Relaxed structures: Hg0.3125Mg0.6875Se/In0.5625Ga0.4375As0.125P0.25Sb0.625 on CdS0.125Se0.875(110)

Each layer is strained to the substrate's lattice, and an alloy is one quasirandom cell.

Bulk Hg0.3125Mg0.6875Se, strained in its (110) plane (5 Hg, 11 Mg and 16 Se atoms), relaxed in r2SCAN+rVV10:
32
Lattice="8.6041 0 0 0 12.168 0 0 0 8.377" pbc="T T T"
Se 6.45 4.585 1.049
Mg 4.322 6.074 1.032
Mg 8.585 6.074 1.031
Se 6.463 10.537 1.035
Se 2.16 10.596 1.007
Se 2.156 4.662 1.126
Hg 4.332 12.159 1.059
Hg 8.601 12.15 1.06
Se 4.41 7.55 3.132
Se 8.538 7.561 3.136
Se 4.303 1.601 3.206
Se 8.602 1.646 3.151
Mg 2.163 3.06 3.151
Mg 6.44 3.069 3.151
Hg 2.179 9.036 3.178
Mg 6.472 9.1 3.155
Mg 4.302 0 5.221
Se 6.453 4.594 5.24
Se 2.155 4.676 5.153
Mg 4.323 6.075 5.227
Mg 8.586 6.074 5.227
Se 6.365 10.599 5.235
Hg 8.585 12.111 5.226
Se 2.212 10.644 5.319
Se 4.358 1.558 7.267
Se 8.543 1.609 7.324
Hg 2.159 3.094 7.327
Mg 6.428 3.085 7.33
Se 4.29 7.588 7.32
Se 8.584 7.598 7.316
Mg 2.135 9.037 7.337
Mg 6.428 9.054 7.303

Bulk In0.5625Ga0.4375As0.125P0.25Sb0.625, strained in its (110) plane (2 As, 7 Ga, 9 In, 4 P and 10 Sb atoms), relaxed in r2SCAN+rVV10:
32
Lattice="8.6041 0 0 0 12.168 0 0 0 8.7066" pbc="T T T"
In 4.32 0.134 0.904
As 2.194 4.741 0.89
Sb 6.418 4.684 0.945
Ga 0.088 6.098 0.864
Sb 6.507 10.581 0.929
Ga 4.222 6.212 0.962
Sb 2.099 10.661 1.046
Ga 8.588 12.146 1.017
In 2.115 3.277 3.105
As 4.243 7.496 3.135
Sb 0.045 1.408 3.189
In 6.5 3.131 3.249
In 6.37 9.006 3.209
Sb 4.264 1.533 3.303
Sb 0.035 7.387 3.277
In 2.216 9.148 3.379
In 4.317 6.267 5.511
P 2.212 10.538 5.534
In 0.136 12.02 5.52
Sb 2.09 4.621 5.571
Sb 6.509 4.59 5.583
Sb 6.413 10.456 5.594
In 4.184 0.013 5.665
Ga 8.587 6.147 5.679
P 4.253 1.721 7.619
Ga 6.302 2.981 7.633
P 8.548 7.536 7.625
In 2.138 8.972 7.558
Sb 0.025 1.622 7.701
Ga 2.276 3.105 7.717
P 4.372 7.626 7.719
Ga 6.478 8.831 7.67

A superlattice of the two layers (4 As, 14 Ga, 10 Hg, 18 In, 22 Mg, 8 P, 20 Sb and 32 Se atoms), relaxed in r2SCAN:
128
Lattice="8.6041 0 0 0 12.168 0 0 0 34.1671" pbc="T T T"
Hg 4.328 0.103 0.797
Mg 4.326 6.044 0.915
Mg 8.588 6.001 0.899
Hg 8.542 12.074 0.919
Se 2.186 4.53 1.033
Se 6.425 4.468 1.034
Se 6.39 10.417 1.022
Se 2.192 10.569 1.086
Mg 2.165 2.9 3.121
Se 4.41 7.365 3.117
Se 8.529 7.391 3.079
Hg 2.184 8.855 3.148
Mg 6.454 8.931 3.118
Se 4.305 1.466 3.192
Se 8.593 1.52 3.154
Mg 6.433 2.911 3.162
Se 2.151 4.546 5.099
Se 6.455 4.47 5.213
Mg 4.323 5.921 5.236
Mg 8.585 5.932 5.204
Se 6.37 10.444 5.184
Mg 4.303 12.007 5.171
Hg 8.581 11.987 5.208
Se 2.206 10.497 5.274
Se 4.367 1.42 7.208
Se 8.542 1.469 7.324
Hg 2.159 2.955 7.267
Mg 6.439 2.951 7.284
Se 4.299 7.45 7.311
Se 8.593 7.453 7.288
Mg 2.144 8.892 7.272
Mg 6.446 8.915 7.253
Se 2.151 10.454 9.313
Se 6.444 4.456 9.365
Mg 4.315 5.931 9.398
Mg 8.582 5.93 9.382
Se 6.454 10.394 9.351
Hg 4.321 12.025 9.372
Hg 8.59 12.011 9.441
Se 2.151 4.52 9.46
Mg 6.431 2.922 11.429
Hg 2.166 8.863 11.443
Se 4.301 1.458 11.528
Se 8.592 1.507 11.529
Mg 2.16 2.905 11.469
Se 4.405 7.385 11.528
Se 8.514 7.405 11.506
Mg 6.452 8.954 11.452
Se 6.458 4.448 13.504
Se 2.151 4.505 13.479
Se 6.363 10.48 13.505
Mg 4.287 12.036 13.55
Mg 4.306 5.876 13.617
Mg 8.602 5.878 13.579
Se 2.208 10.506 13.579
Hg 8.591 12.002 13.645
Se 4.288 1.536 15.534
Mg 6.454 8.881 15.517
Mg 6.443 2.919 15.552
Mg 2.132 8.881 15.551
Se 0.018 1.53 15.75
Se 0.002 7.426 15.686
Se 4.282 7.453 15.716
Hg 2.176 3.276 15.919
Sb 6.541 10.676 17.606
Ga 0.007 0.064 17.744
Sb 6.418 4.74 17.695
Sb 2.059 10.652 17.67
In 4.292 0.085 17.763
As 2.156 4.914 17.887
Ga 0.024 6.165 17.909
Ga 4.254 6.248 17.959
Sb 0.036 1.52 19.909
In 6.502 3.254 20.027
In 2.099 3.363 20.011
As 4.257 7.715 19.963
In 6.392 9.23 19.962
Sb 4.266 1.652 20.064
In 2.198 9.358 20.126
Sb 0.027 7.591 20.178
In 4.333 6.42 22.295
P 2.217 10.692 22.32
In 0.134 12.158 22.268
In 4.187 0.168 22.448
Sb 6.506 4.713 22.374
Sb 2.098 4.782 22.417
Sb 6.409 10.609 22.395
Ga 8.574 6.282 22.518
In 2.146 9.118 24.346
Sb 0.033 1.771 24.447
P 4.258 1.861 24.418
Ga 6.304 3.128 24.445
P 8.547 7.686 24.442
Ga 2.288 3.25 24.542
P 4.381 7.768 24.504
Ga 6.478 8.984 24.476
In 4.325 0.268 26.403
As 2.2 4.888 26.417
Ga 0.093 6.245 26.373
Ga 4.234 6.356 26.449
Ga 8.597 0.118 26.457
Sb 6.427 4.821 26.477
Sb 6.516 10.719 26.458
Sb 2.103 10.794 26.559
Sb 0.055 1.554 28.627
In 2.109 3.437 28.636
As 4.252 7.653 28.603
Sb 4.26 1.693 28.787
In 6.511 3.269 28.798
Sb 0.047 7.509 28.784
In 6.39 9.142 28.753
In 2.214 9.285 28.911
In 0.146 12.138 30.924
In 4.32 6.437 30.961
In 4.199 0.14 31.115
Sb 6.507 4.747 31.137
Sb 2.099 4.772 31.112
Sb 6.426 10.613 31.132
P 2.22 10.677 31.074
Ga 8.59 6.323 31.204
Sb 0.018 1.716 33.095
P 4.282 1.775 33.122
Ga 6.315 3.072 33.148
P 8.529 7.684 33.134
In 2.156 9.067 33.083
Ga 2.286 3.114 33.167
P 4.383 7.722 33.163
Ga 6.448 8.952 33.175
